Relaxed structures from a DFT study of a vacancy of Se beside a vacancy of Se across the layer in free-standing monolayer GeSe (puckered)

They can include metastable forms and reference structures, such as a clean host or a free molecule. Learned potentials proposed many of the starting structures, and made any amorphous part.

A slab (Ge50Se48, charge +2), relaxed in r2SCAN+rVV10:
98
Lattice="18.8253 0 0 0 23.1651 0 0 0 19" pbc="T T F"
Ge 3.675 23.153 8.01
Ge 3.764 18.429 8.135
Ge 18.805 18.37 8.078
Ge 15.086 18.483 8.121
Ge 7.454 0.103 8.173
Ge 11.286 0.126 8.247
Ge 3.689 9.173 8.249
Ge 11.282 13.743 8.17
Ge 3.788 13.781 8.167
Ge 7.567 13.755 8.162
Ge 15.014 13.798 8.194
Ge 18.808 13.8 8.185
Ge 7.519 18.558 8.158
Ge 11.301 18.604 8.17
Se 1.875 21.307 8.157
Ge 15.083 0.234 8.329
Se 5.534 3.123 8.263
Ge 11.33 4.609 8.329
Ge 7.59 4.697 8.285
Ge 3.868 5.049 8.305
Se 5.551 7.319 8.321
Ge 7.553 9.094 8.251
Ge 11.379 9.088 8.289
Ge 15.099 9.103 8.293
Ge 18.769 9.232 8.327
Se 1.882 12.07 8.348
Se 1.886 16.686 8.272
Se 16.906 16.684 8.289
Se 5.675 16.765 8.302
Se 13.167 16.843 8.339
Se 9.426 16.873 8.341
Se 5.56 21.513 8.317
Se 9.371 21.571 8.33
Se 13.26 21.609 8.344
Se 17.067 21.683 8.349
Se 9.411 2.898 8.391
Se 13.279 2.885 8.426
Ge 15.182 4.611 8.397
Se 9.446 7.386 8.4
Se 5.678 12.046 8.354
Se 9.419 11.979 8.36
Se 13.159 12.034 8.388
Se 16.908 12.09 8.376
Ge 0.207 23.048 8.372
Se 17.213 2.806 8.454
Se 13.256 7.315 8.482
Se 16.984 7.4 8.509
Se 1.797 7.495 8.517
Ge 0.67 3.909 8.815
Ge 0.958 1.605 9.969
Se 3.287 0.769 10.426
Se 0 19.025 10.539
Se 7.318 0.692 10.622
Se 3.792 14.415 10.616
Se 7.566 14.44 10.6
Se 11.277 14.448 10.605
Se 15.014 14.439 10.645
Se 18.818 14.411 10.64
Se 3.739 19.058 10.6
Se 7.486 19.206 10.614
Se 15.128 19.201 10.573
Se 11.308 19.257 10.618
Se 11.277 0.618 10.726
Ge 5.387 2.451 10.68
Se 7.501 9.647 10.686
Se 11.311 9.687 10.734
Se 3.774 9.79 10.693
Se 15.066 9.771 10.731
Ge 1.894 16.127 10.749
Ge 1.862 20.745 10.692
Se 15.179 0.654 10.821
Ge 17.146 2.223 10.837
Ge 9.312 2.327 10.848
Se 7.498 5.141 10.775
Se 11.31 5.103 10.808
Se 3.679 5.168 10.776
Ge 5.625 6.885 10.842
Se 18.804 9.86 10.763
Ge 9.41 11.392 10.821
Ge 5.673 11.482 10.816
Ge 1.897 11.561 10.823
Ge 16.923 16.139 10.764
Ge 5.674 16.151 10.759
Ge 9.416 16.193 10.784
Ge 13.149 16.179 10.791
Ge 17.049 20.808 10.831
Ge 5.567 20.868 10.776
Ge 13.222 20.944 10.783
Ge 9.376 20.953 10.781
Ge 13.161 2.355 10.895
Se 15.162 5.04 10.865
Se 0.084 5.124 10.937
Ge 9.429 6.867 10.889
Ge 13.173 11.479 10.855
Ge 16.901 11.569 10.854
Ge 13.236 6.798 10.953
Ge 17.008 6.832 10.957
Ge 1.852 6.962 10.99

A slab (Ge50Se48, charge +2, net moment 2 μB), relaxed in r2SCAN+rVV10:
98
Lattice="18.8253 0 0 0 23.1651 0 0 0 19" pbc="T T F"
Ge 0.151 23.012 7.949
Ge 3.666 23.102 8.058
Ge 7.46 0.058 8.223
Se 5.546 3.127 8.236
Se 1.89 21.256 8.156
Ge 11.311 0.061 8.309
Ge 15.136 0.087 8.345
Ge 11.368 4.581 8.307
Ge 7.614 4.685 8.29
Ge 3.883 5.055 8.329
Se 5.552 7.328 8.345
Ge 7.548 9.129 8.346
Ge 3.689 9.181 8.33
Ge 3.771 18.405 8.306
Ge 18.801 18.361 8.278
Ge 15.061 18.452 8.342
Se 9.431 2.875 8.357
Se 13.292 2.857 8.416
Se 17.177 2.852 8.414
Ge 15.181 4.61 8.359
Se 9.44 7.433 8.436
Ge 11.36 9.167 8.384
Ge 15.099 9.167 8.393
Ge 18.774 9.254 8.415
Ge 3.785 13.836 8.434
Ge 7.549 13.805 8.416
Ge 11.272 13.791 8.421
Ge 7.521 18.514 8.362
Ge 11.291 18.548 8.386
Se 5.578 21.474 8.402
Se 9.377 21.523 8.409
Se 13.242 21.517 8.436
Se 17.047 21.523 8.448
Se 13.231 7.407 8.502
Se 16.978 7.443 8.541
Se 1.797 7.497 8.528
Se 9.403 12.025 8.534
Se 1.88 12.121 8.533
Se 5.663 12.086 8.542
Ge 15.022 13.854 8.474
Ge 18.814 13.86 8.464
Se 1.886 16.668 8.506
Se 5.675 16.729 8.534
Se 16.902 16.664 8.542
Se 13.163 12.082 8.564
Se 16.917 12.138 8.56
Se 9.416 16.819 8.575
Se 13.152 16.788 8.588
Ge 0.637 3.911 8.761
Ge 0.876 1.539 9.759
Se 3.229 0.794 10.435
Ge 5.343 2.437 10.648
Se 7.32 0.709 10.66
Se 0.016 19.057 10.709
Se 3.726 19.124 10.741
Ge 1.85 20.835 10.687
Se 11.294 0.61 10.776
Se 15.221 0.612 10.817
Ge 17.273 2.195 10.805
Ge 9.339 2.333 10.816
Se 7.512 5.116 10.793
Se 11.319 5.092 10.793
Se 15.138 5.062 10.83
Se 3.704 5.164 10.811
Se 7.495 9.624 10.802
Se 3.763 9.736 10.799
Se 7.483 19.222 10.794
Se 15.103 19.192 10.777
Se 11.286 19.26 10.812
Ge 13.25 2.314 10.886
Se 0.071 5.084 10.937
Ge 9.442 6.844 10.906
Ge 5.642 6.871 10.859
Se 11.302 9.688 10.855
Se 15.068 9.759 10.859
Se 18.811 9.821 10.878
Se -0.002 14.418 10.923
Se 3.787 14.418 10.889
Se 7.549 14.426 10.868
Se 11.264 14.416 10.874
Se 15.019 14.43 10.933
Ge 17.03 20.837 10.915
Ge 5.569 20.907 10.876
Ge 9.371 20.973 10.881
Ge 13.214 20.951 10.899
Ge 13.233 6.808 10.956
Ge 17.009 6.81 10.978
Ge 1.834 6.923 10.991
Ge 5.658 11.436 10.983
Ge 9.394 11.383 10.98
Ge 1.9 11.516 10.99
Ge 13.172 11.467 11.02
Ge 16.913 11.538 11.024
Ge 1.896 16.151 10.997
Ge 5.668 16.158 11.004
Ge 9.407 16.175 11.032
Ge 16.925 16.152 11.026
Ge 13.134 16.162 11.051

A slab (Ge50Se48), relaxed in r2SCAN+rVV10:
98
Lattice="18.8253 0 0 0 23.1651 0 0 0 19" pbc="T T F"
Ge 0.174 23.026 7.771
Se 1.897 21.231 8.125
Ge 18.796 18.399 8.184
Ge 3.782 18.462 8.247
Ge 3.585 0 8.278
Ge 7.439 0.139 8.33
Ge 11.326 0.116 8.335
Ge 15.205 0.072 8.307
Ge 3.797 13.83 8.33
Ge 7.573 13.804 8.338
Ge 11.304 13.779 8.338
Ge 15.014 13.806 8.342
Ge 18.81 13.842 8.34
Ge 15.068 18.521 8.255
Ge 7.519 18.564 8.292
Ge 11.291 18.603 8.294
Ge 7.353 4.536 8.401
Ge 11.337 4.568 8.446
Ge 3.31 4.744 8.419
Ge 7.538 9.12 8.399
Ge 11.326 9.05 8.412
Ge 15.127 9.074 8.446
Ge 3.726 9.172 8.444
Se 1.905 16.709 8.373
Se 16.882 16.695 8.381
Se 17.068 21.484 8.4
Se 5.557 21.551 8.409
Se 9.377 21.594 8.415
Se 13.25 21.552 8.398
Se 5.301 2.919 8.471
Se 9.361 2.873 8.481
Se 13.34 2.902 8.535
Ge 15.296 4.611 8.531
Se 5.614 7.424 8.549
Ge 18.815 9.188 8.474
Se 9.435 12.046 8.524
Se 13.161 12.036 8.537
Se 1.889 12.123 8.502
Se 5.685 12.087 8.5
Se 16.92 12.11 8.517
Se 5.686 16.771 8.457
Se 13.154 16.849 8.457
Se 9.416 16.861 8.464
Se 17.413 2.946 8.6
Se 9.406 7.347 8.553
Se 13.245 7.325 8.582
Se 17.024 7.377 8.67
Se 1.849 7.463 8.747
Ge 0.976 3.541 9.311
Ge 0.681 1.178 9.972
Se 18.816 18.986 10.616
Ge 1.791 20.818 10.608
Se 3.192 0.541 10.709
Se 3.716 19.144 10.684
Se 7.49 19.241 10.72
Se 15.107 19.192 10.694
Se 11.297 19.264 10.721
Se 7.341 0.643 10.786
Se 11.326 0.606 10.803
Se 15.267 0.556 10.773
Se 7.537 9.743 10.841
Se 11.306 9.679 10.85
Se 3.794 14.46 10.767
Se 7.569 14.469 10.773
Se 11.29 14.489 10.762
Se 15.015 14.467 10.772
Se 18.815 14.477 10.773
Ge 1.895 16.2 10.846
Ge 16.91 16.203 10.849
Ge 17.053 20.831 10.833
Ge 5.561 20.927 10.849
Ge 13.232 20.957 10.842
Ge 5.236 2.254 10.874
Ge 9.338 2.298 10.927
Se 7.446 5.052 10.866
Se 11.315 5.066 10.915
Se 3.676 5.172 10.856
Se 15.079 9.756 10.874
Se 0.001 9.876 10.892
Se 3.787 9.852 10.867
Ge 5.678 16.191 10.905
Ge 9.424 16.229 10.905
Ge 13.161 16.224 10.904
Ge 9.384 20.982 10.856
Ge 17.286 2.21 11.028
Ge 13.327 2.252 10.971
Se 15.17 5.08 10.988
Ge 5.623 6.845 10.993
Ge 9.382 6.766 11.009
Ge 13.228 6.8 11.047
Ge 9.442 11.441 10.974
Ge 13.166 11.448 10.988
Ge 5.696 11.542 10.959
Ge 1.901 11.601 10.967
Ge 16.912 11.563 10.979
Ge 17.071 6.769 11.119
Se 0.169 5.07 11.186
Ge 1.885 6.921 11.229

A slab (Ge50Se48), relaxed in r2SCAN+rVV10:
98
Lattice="18.8253 0 0 0 23.1651 0 0 0 19" pbc="T T F"
Ge 18.607 22.818 7.571
Se 16.84 21.068 7.856
Ge 15.152 23.035 8.01
Ge 18.819 18.319 8.075
Ge 11.282 0.159 8.24
Ge 14.982 18.429 8.158
Ge 3.725 18.489 8.218
Ge 11.241 18.597 8.246
Ge 3.414 0.138 8.297
Ge 7.346 0.23 8.335
Ge 3.822 13.814 8.339
Ge 7.569 13.794 8.331
Ge 11.263 13.791 8.327
Ge 14.996 13.802 8.297
Ge 18.818 13.831 8.317
Se 1.934 16.636 8.321
Se 16.859 16.662 8.286
Ge 7.47 18.625 8.263
Se 1.708 21.375 8.322
Se 13.151 21.507 8.261
Se 9.367 2.874 8.444
Se 13.461 2.897 8.368
Ge 11.388 4.532 8.402
Ge 11.338 9.008 8.41
Ge 7.573 9.073 8.448
Ge 15.112 9.098 8.427
Se 13.059 16.782 8.414
Se 5.413 21.677 8.39
Se 9.31 21.674 8.353
Se 17.733 3.143 8.465
Ge 7.327 4.549 8.461
Ge 15.47 4.603 8.468
Ge 0.025 9.242 8.522
Ge 3.777 9.188 8.514
Se 9.42 12.041 8.537
Se 1.906 12.115 8.514
Se 5.706 12.061 8.524
Se 13.129 12.054 8.504
Se 16.915 12.108 8.494
Se 5.647 16.834 8.453
Se 9.351 16.9 8.454
Se 5.285 2.964 8.59
Ge 3.241 4.804 8.622
Se 9.442 7.286 8.601
Se 13.269 7.306 8.579
Se 5.641 7.409 8.651
Se 17.04 7.436 8.671
Se 1.877 7.513 8.845
Ge 18.05 0.991 9.688
Ge 1.042 3.673 9.721
Se 15.625 0.452 10.432
Ge 17.006 20.777 10.362
Se 18.767 18.91 10.499
Se 15.057 19.159 10.583
Se 11.436 0.631 10.698
Ge 13.562 2.19 10.743
Se 14.987 14.474 10.722
Se 18.797 14.486 10.743
Se 3.66 19.18 10.657
Se 7.436 19.349 10.674
Se 11.259 19.312 10.662
Ge 13.214 20.962 10.719
Se 3.235 0.616 10.756
Se 7.353 0.654 10.805
Se 11.325 9.681 10.837
Se 3.802 14.465 10.77
Se 7.545 14.504 10.758
Se 11.24 14.499 10.756
Ge 1.887 16.201 10.799
Ge 16.882 16.209 10.772
Ge 1.673 20.774 10.764
Ge 5.478 21.007 10.82
Ge 9.353 21.065 10.791
Ge 9.398 2.294 10.88
Se 11.406 4.941 10.883
Se 7.501 5.025 10.934
Se 15.246 5.032 10.92
Se 7.578 9.731 10.88
Se 15.06 9.801 10.851
Se 3.817 9.898 10.931
Se 18.82 9.923 10.936
Ge 5.658 16.224 10.901
Ge 13.12 16.221 10.864
Ge 9.391 16.258 10.895
Ge 5.269 2.292 10.985
Se 3.707 5.269 11.044
Ge 9.474 6.681 11.047
Ge 13.287 6.7 11.031
Ge 9.467 11.438 10.988
Ge 13.147 11.48 10.957
Ge 1.915 11.642 10.989
Ge 5.753 11.555 10.988
Ge 16.888 11.607 10.965
Ge 5.706 6.87 11.104
Ge 16.991 6.909 11.13
Ge 0.979 1.805 11.429
Se 0.141 5.333 11.36
Ge 1.949 7.103 11.352

A slab (Ge50Se48), relaxed in r2SCAN+rVV10:
98
Lattice="18.8253 0 0 0 23.1651 0 0 0 19" pbc="T T F"
Se 16.855 2.851 7.797
Ge 18.659 23.116 7.925
Ge 15.006 23.033 8.041
Ge 15.048 4.594 8.075
Se 16.93 21.29 8.053
Ge 11.272 23.097 8.215
Se 13.172 2.862 8.26
Ge 11.271 4.579 8.274
Ge 0.101 9.162 8.339
Ge 15.065 9.239 8.291
Ge 15.056 13.852 8.334
Ge 0.048 18.451 8.259
Ge 15.058 18.482 8.271
Se 13.131 21.326 8.323
Ge 7.488 0.043 8.366
Ge 3.652 0.152 8.356
Ge 0.529 3.636 8.399
Ge 7.498 4.656 8.418
Se 13.176 7.51 8.432
Se 16.962 7.504 8.373
Ge 3.781 9.132 8.424
Ge 7.47 9.124 8.424
Ge 11.277 9.227 8.367
Ge 0.023 13.848 8.366
Ge 3.793 13.845 8.431
Ge 7.509 13.845 8.434
Ge 11.258 13.857 8.393
Se 16.958 16.763 8.441
Ge 3.725 18.517 8.382
Ge 11.261 18.533 8.356
Ge 7.47 18.566 8.404
Se 9.355 21.408 8.421
Se 9.385 2.873 8.461
Se 9.415 7.468 8.513
Se 1.908 12.126 8.544
Se 13.154 12.136 8.505
Se 16.951 12.126 8.48
Se 1.914 16.717 8.503
Se 9.347 16.834 8.55
Se 13.153 16.786 8.475
Se 5.5 21.569 8.516
Se 5.663 2.901 8.564
Se 1.946 7.391 8.59
Se 5.614 7.361 8.616
Se 5.656 12.101 8.604
Se 9.389 12.115 8.57
Se 5.612 16.82 8.581
Se 1.769 21.641 8.685
Ge 3.174 3.291 9.467
Ge 17.602 1.491 9.703
Se 18.804 5.114 10.404
Se 15.28 0.532 10.466
Se 15.109 5.06 10.563
Ge 16.993 20.934 10.565
Se 11.421 0.537 10.66
Se 3.639 1.08 10.729
Ge 13.361 2.247 10.69
Se 11.352 5.113 10.744
Se 18.8 19.106 10.691
Se 15.126 19.194 10.695
Se 7.628 0.495 10.831
Ge 16.879 6.836 10.766
Se -0.001 9.778 10.783
Se 11.314 9.782 10.829
Se 15.078 9.779 10.76
Se 11.282 14.496 10.837
Se 15.055 14.467 10.778
Se 18.811 14.453 10.815
Se 11.303 19.147 10.792
Se 3.696 19.172 10.83
Se 7.453 19.244 10.839
Ge 13.206 20.886 10.803
Ge 9.525 2.239 10.897
Se 7.581 5.157 10.897
Ge 13.251 6.809 10.859
Se 7.53 9.737 10.879
Se 3.756 9.765 10.871
Ge 13.195 11.514 10.949
Ge 16.953 11.515 10.924
Se 3.762 14.454 10.882
Se 7.52 14.483 10.877
Ge 13.182 16.215 10.927
Ge 16.938 16.195 10.909
Ge 9.417 20.911 10.89
Ge 5.854 2.334 10.995
Ge 0.529 2.713 10.985
Ge 1.853 6.757 11.026
Ge 9.491 6.873 10.962
Ge 1.875 11.501 10.989
Ge 5.651 11.477 11.047
Ge 9.408 11.483 11.013
Ge 1.869 16.179 10.965
Ge 5.628 16.199 11.032
Ge 9.394 16.226 10.997
Ge 5.546 20.947 10.961
Ge 5.644 6.812 11.071
Ge 1.785 20.846 11.067
Se 3.72 5.066 11.203

A slab (Ge50Se48), relaxed in r2SCAN+rVV10:
98
Lattice="18.8253 0 0 0 23.1651 0 0 0 19" pbc="T T F"
Ge 0.146 0.163 7.998
Ge 3.709 23.14 8.051
Ge 7.461 0.022 8.176
Ge 3.759 13.844 8.236
Ge 7.549 13.851 8.248
Ge 18.79 13.858 8.243
Ge 3.734 18.467 8.169
Ge 7.483 18.497 8.184
Ge 18.793 18.492 8.155
Ge 11.262 18.615 8.242
Se 1.872 21.414 8.183
Ge 11.249 23.152 8.218
Se 5.492 3.009 8.332
Ge 7.516 4.699 8.331
Ge 7.523 9.128 8.281
Ge 11.349 9.096 8.297
Ge 15.086 9.138 8.311
Ge 3.749 9.224 8.317
Ge 18.814 9.2 8.324
Ge 11.299 13.848 8.251
Ge 15.023 13.857 8.253
Se 1.849 16.747 8.319
Se 5.615 16.742 8.338
Se 9.385 16.811 8.336
Ge 15.071 18.626 8.256
Se 13.146 21.438 8.284
Se 5.577 21.455 8.286
Se 9.32 21.451 8.31
Se 17.062 21.656 8.33
Ge 15.038 0.123 8.405
Se 9.39 2.94 8.413
Ge 11.384 4.59 8.397
Se 5.596 7.424 8.448
Se 9.423 7.394 8.45
Se 1.856 12.127 8.392
Se 5.659 12.121 8.394
Se 9.429 12.105 8.409
Se 13.162 12.106 8.43
Se 16.906 12.132 8.412
Se 16.893 16.803 8.366
Se 13.182 16.911 8.377
Ge 0.358 4.101 8.461
Se 13.241 7.364 8.491
Se 16.969 7.425 8.482
Se 1.889 7.505 8.535
Se 13.267 2.821 8.558
Ge 3.358 4.333 8.579
Ge 15.32 4.321 8.572
Se 17.219 2.505 8.911
Ge 1.465 1.996 9.839
Se 3.488 0.738 10.495
Se 7.384 0.611 10.633
Se -0.001 19.143 10.582
Se 3.704 19.117 10.614
Se 7.444 19.13 10.631
Ge 1.84 20.879 10.642
Se 11.188 0.499 10.694
Ge 18.246 1.001 10.74
Se 11.305 9.742 10.733
Se 7.524 9.773 10.72
Se 3.745 14.453 10.681
Se 7.539 14.479 10.687
Se 11.293 14.536 10.68
Se 15.021 14.508 10.69
Se 18.792 14.477 10.688
Se 11.246 19.186 10.672
Se 15.108 19.291 10.689
Ge 5.569 20.843 10.746
Ge 17.037 21.007 10.748
Ge 9.351 2.266 10.844
Ge 5.517 2.36 10.755
Se 0.084 5.125 10.757
Se 7.496 5.145 10.805
Se 15.065 9.792 10.751
Se 3.768 9.861 10.751
Se 18.809 9.854 10.757
Ge 5.67 11.561 10.849
Ge 1.862 16.197 10.785
Ge 5.633 16.187 10.797
Ge 16.916 16.225 10.816
Ge 9.396 16.256 10.788
Ge 13.167 16.276 10.819
Ge 9.346 20.864 10.775
Ge 13.195 21.017 10.761
Se 15.009 0.35 10.861
Se 3.704 5.144 10.888
Se 11.316 5.131 10.854
Se 15.141 5.098 10.929
Ge 17.018 6.834 10.926
Ge 5.622 6.882 10.905
Ge 9.429 6.867 10.921
Ge 9.427 11.486 10.852
Ge 13.169 11.502 10.878
Ge 1.869 11.59 10.853
Ge 16.916 11.566 10.87
Ge 13.209 2.083 11.002
Ge 13.238 6.835 10.963
Ge 1.852 6.908 10.992

A slab (Ge50Se48, charge +1, net moment 1 μB), relaxed in r2SCAN+rVV10:
98
Lattice="18.8253 0 0 0 23.1651 0 0 0 19" pbc="T T F"
Ge 0.188 23.028 7.897
Ge 18.798 18.381 8.113
Se 1.89 21.234 8.102
Ge 3.627 23.129 8.139
Ge 7.436 0.125 8.208
Ge 11.306 0.139 8.218
Ge 15.17 0.144 8.221
Ge 3.796 13.826 8.241
Ge 7.582 13.794 8.243
Ge 11.304 13.767 8.239
Ge 15.009 13.797 8.247
Ge 3.782 18.438 8.178
Ge 15.075 18.507 8.164
Ge 7.525 18.558 8.209
Ge 11.3 18.604 8.202
Se 9.339 2.897 8.345
Se 5.313 2.969 8.332
Ge 7.367 4.591 8.263
Ge 11.295 4.604 8.303
Ge 3.375 4.794 8.305
Ge 11.331 9.047 8.29
Ge 7.53 9.133 8.279
Ge 15.113 9.084 8.32
Ge 3.72 9.207 8.333
Ge 18.805 13.834 8.251
Se 1.897 16.697 8.311
Se 16.888 16.69 8.316
Se 5.562 21.518 8.337
Se 9.375 21.597 8.328
Se 13.26 21.601 8.317
Se 17.057 21.558 8.347
Se 13.307 2.927 8.374
Se 17.41 2.946 8.435
Ge 15.245 4.645 8.382
Se 5.595 7.435 8.412
Se 9.402 7.354 8.415
Ge 18.81 9.217 8.362
Se 9.438 12.027 8.427
Se 13.161 12.027 8.442
Se 1.886 12.117 8.411
Se 5.686 12.084 8.408
Se 16.915 12.102 8.423
Se 5.691 16.762 8.377
Se 13.161 16.849 8.38
Se 9.428 16.868 8.388
Se 13.253 7.303 8.454
Se 17.019 7.39 8.528
Se 1.844 7.492 8.627
Ge 0.936 3.651 9.162
Ge 0.848 1.279 9.954
Se 3.234 0.601 10.586
Se 18.809 19 10.555
Se 3.729 19.103 10.627
Se 7.502 19.236 10.646
Se 15.107 19.209 10.607
Se 11.31 19.286 10.633
Ge 1.815 20.778 10.602
Se 7.326 0.677 10.659
Se 11.305 0.657 10.684
Se 15.239 0.659 10.695
Ge 5.293 2.342 10.745
Se 7.438 5.079 10.738
Se 3.669 5.187 10.749
Se 11.31 9.646 10.736
Se 7.532 9.717 10.73
Se 3.795 14.443 10.687
Se 7.579 14.455 10.683
Se 11.293 14.474 10.67
Se 15.011 14.45 10.687
Se 18.809 14.45 10.696
Ge 17.245 2.217 10.812
Ge 9.311 2.344 10.8
Ge 13.24 2.355 10.824
Se 15.18 5.049 10.847
Se 11.3 5.072 10.782
Se 15.075 9.733 10.758
Se 3.785 9.849 10.769
Se 18.818 9.867 10.788
Ge 1.891 16.169 10.787
Ge 5.685 16.173 10.83
Ge 9.431 16.215 10.832
Ge 13.16 16.206 10.83
Ge 16.905 16.174 10.789
Ge 17.05 20.826 10.794
Ge 5.568 20.897 10.788
Ge 9.387 20.991 10.776
Ge 13.232 20.975 10.764
Ge 9.375 6.795 10.877
Ge 13.222 6.785 10.921
Ge 5.62 6.874 10.863
Ge 9.445 11.411 10.876
Ge 13.163 11.424 10.892
Ge 5.701 11.533 10.868
Ge 16.9 11.55 10.887
Ge 1.895 11.596 10.878
Se 0.156 5.097 11.041
Ge 17.048 6.792 10.965
Ge 1.889 6.962 11.103

A slab (Ge50Se48, charge +2), relaxed in HSE06:
98
Lattice="18.9911 0 0 0 23.0254 0 0 0 19" pbc="T T F"
Ge 3.709 22.962 7.951
Ge 7.512 0.077 8.13
Ge 11.37 0.148 8.24
Se 5.604 3.184 8.211
Ge 3.801 18.298 8.208
Ge 18.969 18.259 8.18
Ge 7.596 18.424 8.199
Ge 15.22 18.365 8.194
Ge 11.413 18.48 8.219
Se 1.886 21.141 8.204
Ge 11.406 4.649 8.34
Ge 7.659 4.75 8.272
Ge 3.94 5.119 8.295
Se 5.608 7.357 8.325
Ge 7.645 9.141 8.327
Ge 3.712 9.202 8.318
Ge 3.813 13.719 8.272
Ge 7.653 13.672 8.252
Ge 11.399 13.658 8.27
Ge 15.156 13.736 8.322
Ge 18.965 13.741 8.307
Se 5.615 21.333 8.297
Se 9.454 21.424 8.309
Ge 15.207 0.323 8.38
Se 9.48 2.933 8.365
Se 13.36 2.923 8.402
Ge 15.32 4.623 8.439
Se 9.544 7.412 8.414
Ge 11.514 9.074 8.393
Ge 15.256 9.06 8.401
Ge 18.921 9.217 8.432
Se 9.523 11.878 8.445
Se 1.889 12.003 8.436
Se 5.732 11.983 8.424
Se 1.894 16.567 8.366
Se 5.728 16.63 8.359
Se 17.057 16.571 8.397
Se 9.525 16.75 8.401
Se 13.293 16.721 8.426
Se 13.389 21.533 8.373
Se 17.223 21.61 8.428
Se 17.354 2.834 8.48
Se 13.401 7.257 8.547
Se 1.818 7.503 8.539
Se 13.29 11.96 8.487
Se 17.057 12.024 8.481
Ge 0.243 22.907 8.486
Se 17.141 7.351 8.603
Ge 0.659 3.903 8.888
Ge 1.006 1.587 10.072
Se 3.37 0.789 10.333
Se 7.361 0.702 10.568
Ge 5.436 2.483 10.618
Se 0.003 18.936 10.634
Se 7.563 19.089 10.642
Se 15.254 19.118 10.629
Se 11.312 0.636 10.714
Se 3.832 14.324 10.723
Se 7.647 14.343 10.686
Se 11.38 14.352 10.703
Se 3.793 18.927 10.664
Se 11.411 19.173 10.652
Ge 1.912 20.632 10.741
Ge 9.344 2.344 10.814
Se 11.38 5.106 10.836
Se 3.735 5.182 10.771
Se 7.561 5.162 10.767
Ge 5.68 6.906 10.841
Se 7.575 9.598 10.78
Se 3.812 9.748 10.779
Se 15.205 9.71 10.841
Se 18.985 14.322 10.765
Se 15.147 14.352 10.775
Ge 1.914 16.041 10.847
Ge 5.738 16.06 10.823
Ge 5.634 20.751 10.773
Ge 9.456 20.858 10.77
Ge 13.33 20.868 10.809
Se 15.203 0.782 10.864
Ge 13.165 2.411 10.874
Ge 16.993 2.553 10.908
Ge 9.486 6.893 10.896
Se 11.433 9.608 10.851
Se 18.975 9.799 10.878
Ge 9.513 11.326 10.912
Ge 5.723 11.443 10.887
Ge 1.911 11.513 10.912
Ge 9.509 16.103 10.85
Ge 13.262 16.09 10.884
Ge 17.074 16.056 10.876
Ge 17.192 20.722 10.891
Se 15.334 4.919 10.954
Se 0.124 5.122 11.022
Ge 13.327 6.744 10.994
Ge 17.175 6.778 11.049
Ge 1.9 6.973 11.007
Ge 13.305 11.417 10.955
Ge 17.055 11.509 10.958

A slab (Ge50Se48, charge +1, net moment 1 μB), relaxed in HSE06:
98
Lattice="18.9911 0 0 0 23.0254 0 0 0 19" pbc="T T F"
Ge 0.194 22.882 7.895
Ge 18.964 18.262 8.119
Se 1.903 21.08 8.086
Ge 3.647 22.983 8.13
Ge 7.498 0.145 8.211
Ge 11.407 0.165 8.228
Ge 15.31 0.164 8.229
Ge 7.65 13.709 8.247
Ge 11.401 13.679 8.243
Ge 3.813 18.327 8.184
Ge 15.204 18.393 8.166
Ge 7.592 18.456 8.212
Ge 11.4 18.503 8.205
Se 9.42 2.887 8.337
Se 5.359 2.965 8.32
Ge 7.43 4.584 8.276
Ge 11.394 4.596 8.319
Ge 3.404 4.809 8.319
Ge 11.432 8.995 8.302
Ge 15.245 9.049 8.341
Ge 7.594 9.088 8.286
Ge 3.83 13.749 8.251
Ge 15.14 13.718 8.258
Ge 18.968 13.759 8.264
Se 1.914 16.577 8.303
Se 17.032 16.571 8.308
Se 5.605 21.388 8.323
Se 17.211 21.425 8.334
Se 9.457 21.481 8.313
Se 13.383 21.488 8.306
Se 13.427 2.922 8.369
Se 17.595 2.935 8.442
Ge 15.376 4.641 8.403
Se 13.377 7.25 8.449
Se 9.485 7.302 8.404
Se 5.638 7.392 8.402
Ge 3.752 9.179 8.351
Ge 18.973 9.19 8.38
Se 9.521 11.937 8.419
Se 13.273 11.942 8.437
Se 1.903 12.039 8.403
Se 5.738 12.001 8.4
Se 17.062 12.02 8.417
Se 5.744 16.654 8.368
Se 13.273 16.741 8.376
Se 9.511 16.768 8.382
Se 17.164 7.36 8.533
Se 1.862 7.463 8.626
Ge 0.934 3.659 9.179
Ge 0.875 1.269 9.965
Se 3.251 0.59 10.576
Se 18.974 18.866 10.561
Se 3.762 18.978 10.632
Se 7.569 19.128 10.647
Se 15.24 19.09 10.607
Se 11.411 19.184 10.632
Ge 1.832 20.649 10.588
Se 7.387 0.678 10.663
Se 11.406 0.66 10.694
Se 15.379 0.665 10.703
Ge 5.339 2.343 10.73
Se 7.597 9.646 10.741
Se 11.408 9.572 10.749
Se 3.832 14.347 10.699
Se 7.649 14.36 10.687
Se 11.388 14.377 10.673
Se 15.139 14.352 10.699
Se 18.974 14.353 10.711
Ge 17.403 2.215 10.812
Ge 9.391 2.347 10.791
Ge 13.359 2.362 10.819
Se 11.398 5.041 10.799
Se 7.497 5.053 10.751
Se 3.696 5.171 10.761
Se 15.203 9.678 10.781
Se 3.821 9.797 10.789
Se 18.984 9.815 10.81
Ge 1.909 16.074 10.78
Ge 5.739 16.079 10.821
Ge 9.515 16.121 10.825
Ge 13.271 16.109 10.826
Ge 17.052 16.08 10.782
Ge 17.199 20.7 10.78
Ge 5.617 20.781 10.776
Ge 9.472 20.89 10.761
Ge 13.35 20.868 10.75
Se 15.317 5.022 10.867
Ge 9.456 6.769 10.869
Ge 13.336 6.756 10.917
Ge 5.665 6.858 10.857
Ge 9.526 11.338 10.87
Ge 13.273 11.364 10.89
Ge 1.913 11.548 10.873
Ge 5.754 11.475 10.863
Ge 17.048 11.499 10.884
Ge 17.195 6.778 10.973
Se 0.157 5.085 11.066
Ge 1.905 6.952 11.105
